Relaxed surfaces of NaSb (P21/c)

Miller indices refer to the conventional cell with roughly a = 6.8 Å, b = 6.3 Å, c = 12.5 Å, beta = 117.6°. A slab's termination, or an adsorbate's site, needn't be the most stable one. Unless it was free, the lattice is the bulk crystal's, which may come from another functional.

A (100) slab (16 Na and 16 Sb atoms), relaxed in r2SCAN:
32
Lattice="6.338 0 0 0 12.4684 0 0 0 24.1292" pbc="T T F"
Na 5.452 3.324 7.521
Na 2.419 6.018 7.519
Na 4.056 9.558 7.521
Na 0.75 12.252 7.519
Sb 3.965 0.399 7.788
Sb 2.225 2.689 7.772
Sb 5.542 6.633 7.788
Sb 0.944 8.923 7.772
Sb 0.776 2.685 10.232
Sb 2.393 8.919 10.232
Sb 5.356 0.389 10.285
Sb 4.151 6.623 10.285
Na 0.966 5.952 10.648
Na 2.203 12.186 10.648
Na 3.915 3.339 10.676
Na 5.592 9.573 10.676
Na 4.135 0.282 13.482
Na 0.746 2.896 13.453
Na 5.372 6.516 13.482
Na 2.423 9.13 13.453
Sb 2.187 5.845 13.844
Sb 0.982 12.08 13.844
Sb 3.945 3.549 13.898
Sb 5.562 9.783 13.898
Sb 0.796 5.835 16.341
Sb 2.373 12.069 16.341
Sb 5.394 3.545 16.358
Sb 4.113 9.78 16.358
Na 5.588 0.216 16.61
Na 2.283 2.911 16.608
Na 3.919 6.451 16.61
Na 0.887 9.145 16.608

A (001) slab (8 Na and 8 Sb atoms), relaxed in r2SCAN:
16
Lattice="6.338 0 0 0 6.7874 0 0 0 25.0198" pbc="T T F"
Na 4.131 0.158 7.687
Sb 0.988 0.399 8.094
Na 5.793 3.131 9.024
Sb 2.628 2.519 9.154
Sb 5.786 6.098 10.248
Na 2.548 5.387 10.592
Sb 4.175 1.449 11.328
Na 1.048 1.495 12.061
Na 5.29 4.196 12.959
Sb 2.163 4.242 13.692
Na 3.79 0.304 14.428
Sb 0.552 6.38 14.771
Sb 3.71 3.172 15.866
Na 0.545 2.559 15.996
Sb 5.35 5.292 16.926
Na 2.207 5.533 17.333

A (101) slab (24 Na and 24 Sb atoms), relaxed in r2SCAN:
48
Lattice="6.338 0 0 0 16.6968 0 0 0 30.3892" pbc="T T F"
Na 4.172 6.84 7.546
Sb 1.019 6.675 8.011
Na 2.555 3.875 8.889
Sb 5.718 4.494 8.932
Na 5.509 1.352 9.771
Sb 2.269 0.915 10.238
Sb 2.626 7.648 10.187
Na 5.8 8.233 10.477
Na 0.786 14.844 11.033
Sb 4.012 15.491 11.081
Sb 4.247 5.481 11.206
Na 1.078 5.031 11.778
Na 4.076 12.341 11.994
Sb 0.821 1.811 12.53
Sb 0.973 11.899 12.463
Na 3.966 2.572 12.7
Na 2.467 8.988 13.102
Sb 5.63 9.756 13.321
Sb 5.393 16.396 13.415
Na 2.234 15.931 13.977
Na 5.373 6.566 14.219
Sb 2.22 6.093 14.794
Sb 2.424 12.769 14.759
Na 5.609 13.506 14.941
Na 0.729 3.191 15.449
Sb 3.914 3.928 15.63
Sb 4.118 10.604 15.596
Na 0.965 10.131 16.17
Na 4.104 0.765 16.413
Sb 0.945 0.301 16.975
Sb 0.708 6.94 17.068
Na 3.871 7.709 17.287
Na 2.372 14.125 17.689
Sb 5.365 4.797 17.926
Sb 5.517 14.886 17.859
Na 2.262 4.355 18.395
Na 5.26 11.666 18.611
Sb 2.091 11.216 19.183
Sb 2.326 1.206 19.308
Na 5.552 1.853 19.356
Na 0.538 8.464 19.912
Sb 3.712 9.049 20.203
Sb 4.069 15.782 20.151
Na 0.829 15.344 20.618
Sb 0.62 12.203 21.457
Na 3.783 12.822 21.5
Sb 5.319 10.022 22.379
Na 2.166 9.857 22.843

A (10-1) slab (16 Na and 16 Sb atoms), relaxed in r2SCAN:
32
Lattice="6.338 0 0 0 11.148 0 0 0 29.6365" pbc="T T F"
Na 0.56 2.586 7.678
Sb 3.762 2.646 8.155
Sb 2.147 4.672 9.402
Na 5.348 5.298 9.511
Sb 5.329 1.322 10.173
Na 2.118 0.725 10.255
Na 2.482 7.525 10.925
Sb 5.617 7.92 11.433
Sb 0.633 3.337 11.454
Na 3.812 3.569 12.149
Sb 1.021 9.865 12.653
Na 4.209 10.607 12.742
Na 1.031 5.841 13.543
Sb 4.238 6.545 13.522
Na 0.644 1.655 14.197
Sb 2.534 8.549 14.692
Sb 3.804 1.931 14.944
Na 5.694 8.825 15.44
Sb 2.1 3.936 16.115
Na 5.307 4.64 16.094
Na 2.129 11.022 16.894
Sb 5.317 0.615 16.983
Na 2.526 6.911 17.487
Sb 0.721 2.561 18.203
Sb 5.705 7.143 18.183
Na 3.856 2.956 18.712
Na 4.22 9.756 19.381
Sb 1.009 9.159 19.463
Na 0.99 5.182 20.125
Sb 4.191 5.808 20.234
Sb 2.576 7.835 21.482
Na 5.778 7.894 21.959
